Relaxed structures: P4/nmm BiOI(001) on R-3m NaYS2(10-14)

2 cells of BiOI(001) on 1 of NaYS2(10-14), with [100] along [1-210]; the film is strained by +0.0% and −0.9% in the plane and +1.4% along its normal. The learned potential PET-MAD placed the film on the substrate, for up to three pairs of terminations. DFT then relaxed up to 6 Å on each side of the interface, with the rest of the substrate held and the rest of the film rigid, and the same atoms of each slab alone.

The interface (8 Bi, 8 I, 7 Na, 8 O, 14 S and 7 Y atoms), relaxed in r2SCAN+rVV10:
52
Lattice="3.9587 0 0 0 7.9919 0 0 0 50.4" pbc="T T F"
S 1.982 6.346 7.293
Na 0.003 4.247 7.414
S 1.98 2.053 7.491
Y 0.002 0.126 7.576
S 0 0.292 10.216
Y 1.979 2.21 10.221
Na 1.978 6.169 10.21
S 3.958 4.085 10.312
S 1.979 2.248 12.982
Na 0 0.148 13.053
Y 0 4.144 13.053
S 1.979 6.041 13.124
S 0 4.208 15.794
S 0 0.01 15.936
Na 1.979 2.109 15.865
Y 1.979 6.105 15.865
S 1.979 6.169 18.607
Y 0 0.074 18.677
S 1.979 1.971 18.748
Na 0 4.07 18.677
S 0.003 0.136 21.419
Y 1.983 2.018 21.511
S 0.004 3.928 21.532
Na 1.983 6.038 21.531
Y 0.006 4.071 24.194
S 1.985 2.139 24.257
Na 0.005 7.944 24.257
S 1.986 5.855 24.463
I 0.035 3.875 27.541
I 0.037 7.88 27.55
Bi 2.02 1.865 29.375
Bi 2.019 5.883 29.378
O 0.038 1.878 30.61
O 2.02 3.881 30.592
O 0.038 5.878 30.602
O 2.02 7.871 30.597
Bi 0.041 3.878 31.822
Bi 0.041 7.874 31.822
I 2.02 1.879 33.675
I 2.02 5.875 33.675
I 0.041 3.877 36.88
I 0.041 7.873 36.88
Bi 2.02 1.88 38.731
Bi 2.02 5.876 38.731
O 2.019 3.876 39.95
O 2.019 7.872 39.95
O 0.04 1.88 39.962
O 0.04 5.876 39.962
Bi 0.04 3.873 41.182
Bi 0.04 7.869 41.182
I 2.023 1.879 43.045
I 2.023 5.874 43.045

The strained slab of P4/nmm BiOI(001) alone (8 Bi, 8 I and 8 O atoms), relaxed in r2SCAN+rVV10:
24
Lattice="3.9587 0 0 0 7.9919 0 0 0 28.8" pbc="T T F"
I 0.052 3.885 6.634
I 0.056 7.881 6.631
Bi 2.028 1.885 8.496
Bi 2.028 5.88 8.495
O 0.053 1.885 9.726
O 2.032 3.884 9.713
O 0.053 5.881 9.723
O 2.031 7.881 9.713
Bi 0.052 3.885 10.945
Bi 0.052 7.881 10.945
I 2.031 1.887 12.799
I 2.031 5.883 12.799
I 0.052 3.884 16.004
I 0.052 7.88 16.004
Bi 2.032 1.887 17.855
Bi 2.032 5.883 17.855
O 0.052 1.887 19.086
O 2.03 3.883 19.074
O 0.052 5.883 19.086
O 2.03 7.879 19.074
Bi 0.051 3.88 20.305
Bi 0.051 7.876 20.305
I 2.034 1.885 22.169
I 2.034 5.881 22.169
